Relaxed structures from a DFT study of the aqueous cleavage of the Si-O bond of SiF3-OSiH3 (a cluster model of SiO2) by HF with H3O⁺; 3 further explicit waters, its parts already together

They can include metastable forms and fragments. Learned potentials proposed many of the starting structures.

The reactants' complex (4 F, 13 H, 5 O and 2 Si atoms, charge +1, singlet), relaxed in B3LYP-D4 in a continuum of water:
24
pbc="F F F"
F -0.428 -1.23 1.124
Si -1.819 -0.483 1.25
F -2.42 -0.929 2.65
F -2.785 -1.086 0.147
O -1.693 1.086 1.189
Si -1.623 2.586 0.469
F -0.689 0.351 -1.567
O 1.993 -2.169 -0.898
O 1.737 0.414 -0.643
O -0.387 -1.904 -2.232
O 1.915 1.216 1.761
H -2.569 2.62 -0.665
H -2.018 3.562 1.506
H -0.238 2.838 0.024
H -0.607 -0.67 -1.885
H 1.981 -2.679 -0.07
H 1.928 -0.581 -0.681
H 2.768 -2.488 -1.39
H 1.776 0.732 0.343
H 0.802 0.52 -0.982
H 0.45 -2.163 -1.769
H -1.083 -2.486 -1.885
H 1.297 0.779 2.369
H 1.714 2.164 1.833

The products' complex (4 F, 13 H, 5 O and 2 Si atoms, charge +1, singlet), relaxed in B3LYP-D4 in a continuum of water:
24
pbc="F F F"
F 2.454 0.407 1.662
Si 2.562 0.268 0.045
F 3.239 1.795 -0.076
F 3.908 -0.423 -0.546
O -0.906 0.857 2.022
Si -1.266 2.14 0.997
F 1.844 -1.29 0.161
O -0.489 -1.55 1.265
O 1.291 0.701 -0.959
O -0.275 -0.687 -2.343
O -2.052 -1.801 -0.812
H -1.727 1.499 -0.25
H -2.336 2.965 1.601
H -0.061 2.968 0.768
H -2.308 -2.704 -1.069
H 0.426 -1.528 0.86
H -1.139 -1.708 0.504
H -0.668 -0.601 1.611
H -0.573 1.037 2.917
H 1.323 1.606 -1.308
H 0.236 -1.385 -2.793
H 0.38 -0.137 -1.738
H -0.985 -1.137 -1.769
H -2.88 -1.294 -0.749

An intermediate (4 F, 13 H, 5 O and 2 Si atoms, charge +1, singlet), relaxed in B3LYP-D4 in a continuum of water:
24
pbc="F F F"
F -1.678 0.555 1.061
Si -0.448 -0.186 1.943
F 0.872 -1.011 2.554
F -1.493 -0.829 3.052
O 0.743 0.394 0.598
Si 2.382 -0.084 0.439
F -0.139 1.191 2.811
O 0.105 2.31 -1.115
O -0.769 -1.701 0.853
O -1.883 0.713 -1.551
O -0.662 -1.541 -1.807
H 2.823 0.616 -0.785
H 3.15 0.369 1.613
H 2.421 -1.545 0.264
H -1.113 -2.265 -2.274
H -0.126 3.182 -0.752
H 0.796 2.47 -1.78
H 0.464 1.159 0.006
H -0.69 -1.656 -0.145
H -0.337 -2.523 1.143
H -2.07 0.631 -0.578
H -1.149 1.414 -1.573
H -1.432 -0.173 -1.788
H 0.231 -1.49 -2.19

An intermediate (4 F, 13 H, 5 O and 2 Si atoms, charge +1, singlet), relaxed in B3LYP-D4 in a continuum of water:
24
pbc="F F F"
F -3.19 -0.029 1.24
Si -1.783 -0.86 0.85
F -1.114 -0.401 2.269
F -2.602 -2.26 0.788
O -1.556 0.067 -0.524
Si -2.448 1.394 -1.065
F -0.349 -1.725 0.491
O 1.454 0.814 2.714
O 2.519 0.342 -1.409
O 2.071 -0.831 0.909
O 0.266 -0.561 -2.253
H -1.736 1.845 -2.28
H -3.826 0.984 -1.405
H -2.44 2.46 -0.042
H 0.51 0.594 2.826
H 2.568 1.314 -1.402
H 1.867 0.631 3.574
H 1.893 -0.131 1.667
H 3.296 0.037 -1.91
H 1.178 -0.195 -1.952
H 2.326 -0.342 0.066
H 1.187 -1.254 0.728
H 0.341 -1.529 -2.351
H -0.429 -0.365 -1.527

An intermediate (4 F, 13 H, 5 O and 2 Si atoms, charge +1, singlet), relaxed in B3LYP-D4 in a continuum of water:
24
pbc="F F F"
F -3.269 -0.588 -0.592
Si -1.989 0.291 -0.053
F -1.575 -0.808 1.06
F -1.265 0.258 -1.496
O -0.544 1.331 0.498
Si -0.461 2.382 1.854
F -2.924 1.501 0.467
O 1.076 -1.681 1.709
O 1.745 -1.448 -0.739
O 1.574 1.197 -0.949
O -0.138 -2.414 -2.181
H -1.056 3.68 1.485
H 0.98 2.502 2.145
H -1.208 1.717 2.935
H 0.298 1.286 -0.09
H 0.128 -1.46 1.732
H 1.484 -1.592 0.251
H 1.142 -2.58 2.07
H 1.748 -0.457 -0.887
H 1.002 -1.844 -1.33
H 2.332 1.68 -0.577
H 1.441 1.555 -1.844
H -0.698 -1.674 -2.471
H 0.176 -2.834 -2.999
